Relaxed structures: I4/mmm In(001) on F-43m SiGe(110)

6 cells of In(001) on 3 of SiGe(110), with [100] along [1-1-2]; the film is strained by +2.4% and −3.5% in the plane and +1.5% along its normal. The learned potential PET-MAD placed the film on the substrate, for up to three pairs of terminations. DFT then relaxed up to 6 Å on each side of the interface, with the rest of the substrate held and the rest of the film rigid, and the same atoms of each slab alone.

The interface (Ge36H6In30Si36), relaxed in r2SCAN+rVV10:
108
Lattice="3.9106 5.5305 0 -7.8213 5.5305 0 0 0 48" pbc="T T F"
H 0.014 0.519 6.72
H -1.949 3.64 6.69
H 1.962 3.64 6.69
H -3.897 6.05 6.72
H 0.014 6.05 6.72
H -1.949 9.171 6.69
Si 0.007 1.399 7.928
Ge -1.948 2.748 7.943
Si -3.903 6.929 7.928
Si 0.007 6.929 7.928
Ge -5.858 8.278 7.943
Ge -1.948 8.278 7.943
Si -5.86 4.153 9.862
Si -1.95 4.153 9.862
Si 1.961 4.153 9.862
Ge -7.814 5.533 9.863
Ge -3.903 5.533 9.863
Ge 0.007 5.533 9.863
Si 0.003 1.384 11.815
Ge -1.952 2.767 11.817
Si -3.908 6.914 11.815
Si 0.003 6.914 11.815
Ge -5.862 8.297 11.817
Ge -1.952 8.297 11.817
Ge 0 0 13.771
Si -5.866 4.148 13.771
Si -1.955 4.148 13.771
Si 1.955 4.148 13.771
Ge -3.911 5.53 13.771
Ge 0 5.531 13.771
Si 0 1.383 15.726
Ge -1.955 2.765 15.726
Ge 1.955 2.765 15.726
Si -3.911 6.913 15.726
Si 0 6.913 15.726
Ge -1.955 8.296 15.726
Ge 0 0 17.682
Si -5.866 4.148 17.682
Si -1.955 4.148 17.682
Si 1.955 4.148 17.682
Ge -3.911 5.53 17.682
Ge 0 5.531 17.682
Si 0 1.383 19.637
Ge -1.955 2.765 19.637
Ge 1.955 2.765 19.637
Si -3.911 6.913 19.637
Si 0 6.913 19.637
Ge -1.955 8.296 19.637
Ge 0 0 21.592
Si -5.866 4.148 21.592
Si -1.955 4.148 21.592
Si 1.955 4.148 21.592
Ge -3.911 5.53 21.592
Ge 0 5.531 21.592
Si 0 1.383 23.548
Ge -1.955 2.765 23.548
Ge 1.955 2.765 23.548
Si -3.911 6.913 23.548
Si 0 6.913 23.548
Ge -1.955 8.296 23.548
Si -1.954 4.152 25.509
Si 1.969 4.154 25.509
Ge -7.812 5.536 25.497
Ge -3.917 5.521 25.504
Ge 0.009 5.526 25.506
Si -1.96 9.673 25.494
Si 0.022 1.429 27.425
Ge -1.967 8.25 27.416
Ge -1.948 2.767 27.466
Si -3.92 6.891 27.468
Si 0.008 6.925 27.451
Ge -5.84 8.307 27.475
Ge -7.781 5.565 29.329
Si -1.971 9.635 29.332
Si -1.931 4.149 29.422
Si 1.98 4.219 29.395
Ge -3.918 5.468 29.395
Ge 0.003 5.559 29.404
In -2.307 8.475 31.675
In 0.401 1.033 31.812
In -1.788 3.157 31.857
In 2.378 3.576 31.919
In -4.336 6.136 31.939
In 0.033 6.452 31.941
In -4.135 3.572 34.002
In 0.109 4.032 34.12
In -2.214 6.188 34.133
In 2.194 6.609 34.249
In -3.2 10.132 34.248
In -5.353 7.532 34.516
In -0.835 2.369 37.04
In -3.442 4.212 37.04
In 1.121 5.134 37.04
In -6.049 6.056 37.04
In -1.487 6.978 37.04
In -4.094 8.821 37.04
In 1.445 2.824 39.403
In -1.162 4.667 39.403
In 3.4 5.589 39.403
In -3.769 6.511 39.403
In 0.793 7.433 39.403
In -1.814 9.276 39.403
In -0.836 2.366 41.782
In -3.443 4.21 41.782
In 1.119 5.131 41.782
In -6.051 6.053 41.782
In -1.488 6.975 41.782
In -4.095 8.818 41.782

The strained slab of I4/mmm In(001) alone (In30), relaxed in r2SCAN+rVV10:
30
Lattice="3.9106 5.5305 0 -7.8213 5.5305 0 0 0 23.04" pbc="T T F"
In 0.364 1.739 6.513
In -2.243 3.582 6.513
In 2.32 4.504 6.513
In -4.85 5.426 6.513
In -0.288 6.347 6.513
In -2.895 8.191 6.513
In 0.039 4.043 8.956
In -2.568 5.886 8.956
In 1.994 6.808 8.956
In -5.176 7.729 8.956
In -0.613 8.651 8.956
In -3.22 10.495 8.956
In 0.368 1.739 11.52
In -2.239 3.582 11.52
In 2.324 4.504 11.52
In -4.846 5.426 11.52
In -0.284 6.347 11.52
In -2.891 8.191 11.52
In 0.041 4.037 13.882
In -2.567 5.881 13.882
In 1.996 6.803 13.882
In -5.174 7.724 13.882
In -0.611 8.646 13.882
In -3.218 10.489 13.882
In 0.366 1.736 16.261
In -2.241 3.58 16.261
In 2.322 4.501 16.261
In -4.848 5.423 16.261
In -0.285 6.345 16.261
In -2.892 8.188 16.261
